Relaxed structures: amorphous Ga66In34 oxide

A learned potential made each cell by melting and quenching, and DFT then relaxed it at 0 K.

A cell of the glass, with its volume free (Ga27In13O60), relaxed in r2SCAN+rVV10:
100
Lattice="10.7163 0 0 0 10.7163 0 0 0 10.7163" pbc="T T T"
O 1.54 8.907 0.013
O 5.469 1.276 0.051
O 2.194 5.569 0.103
O 5.01 6.963 0.118
O 8.33 2.649 0.182
O 4.881 4 0.243
Ga 10.694 8.049 0.45
Ga 8.551 4.502 0.599
O 4.344 9.95 0.97
In 10.057 1.958 1.136
O 7.18 7.744 1.442
Ga 2.732 9.209 1.351
O 3.483 2.095 1.733
O 0.228 6.758 1.743
Ga 1.983 6.036 1.816
O 9.998 9.13 1.797
O 9.876 3.926 1.882
O 7.21 5.005 1.921
Ga 5.059 0.959 1.951
Ga 5.509 4.086 1.97
In 7.932 9.652 1.959
O 2.961 7.553 2.222
In 5.245 7.188 2.281
O 0.716 1.455 2.519
O 6.087 2.472 2.549
O 8.904 0.829 2.699
O 4.408 5.307 2.85
O 2.092 10.04 2.92
O 6.387 10.647 2.905
Ga 2.476 1.267 3.048
O 1.77 4.827 3.226
Ga 9.972 7.604 3.18
Ga 10.678 4.449 3.436
In 10.613 10.498 3.524
Ga 7.849 5.294 3.624
O 4.199 0.771 3.874
In 7.445 1.745 3.931
O 9.571 5.916 3.867
O 4.835 8.391 3.867
O 8.625 8.755 3.875
O 0.57 8.315 4.327
In 2.724 8.428 4.288
O 6.765 6.497 4.438
Ga 5.264 10.071 4.363
Ga 3.245 4.989 4.479
O 7.678 3.785 4.651
O 2.047 1.704 4.822
O 10.383 3.428 4.916
O 2.798 6.631 5.277
O 4.656 4.175 5.363
In 7.453 8.242 5.541
O 6.483 10.108 5.72
O 10.453 10.439 5.655
O 3.56 9.689 5.833
Ga 3.351 0.821 5.876
O 8.036 1.587 5.977
Ga 1.063 2.809 6.028
Ga 8.864 3.33 6.109
In 6.04 5.471 6.148
Ga 10.634 8.616 6.054
O 2.186 4.322 6.157
O 9.168 7.691 6.632
O 4.892 1.536 6.671
O 6.038 7.413 6.847
Ga 1.968 6.24 6.959
Ga 9.752 0.662 7.102
Ga 6.563 0.645 7.203
O 10.274 2.448 7.218
In 3.873 3.333 7.207
O 1.274 8.123 7.184
O 2.244 1.787 7.253
O 8.106 4.688 7.265
In 4.46 8.522 7.482
O 8.324 10.462 7.803
O 0.491 5.538 7.881
O 5.382 4.582 8.035
O 3.447 6.611 8.016
In 9.3 6.39 8.327
O 0.4 10.707 8.448
O 7.019 2.108 8.522
O 5.705 10.149 8.514
Ga 6.999 3.95 8.644
Ga 1.352 9.103 8.804
O 3.193 9.405 8.819
Ga 1.49 1.413 8.926
O 7.681 7.674 9.121
O 2.94 3.66 9.151
Ga 8.48 9.325 9.212
O 10.148 8.327 9.419
In 0.866 4.461 9.65
In 4.023 5.528 9.694
Ga 4.409 10.502 9.824
O 3.017 1.061 9.893
O 7.241 5.124 10.039
O 0.536 2.454 10.137
Ga 7.219 1.359 10.206
O 9.781 5.412 10.193
Ga 6.809 6.915 10.512
Ga 3.732 2.593 10.637
O 8.073 10.464 10.646
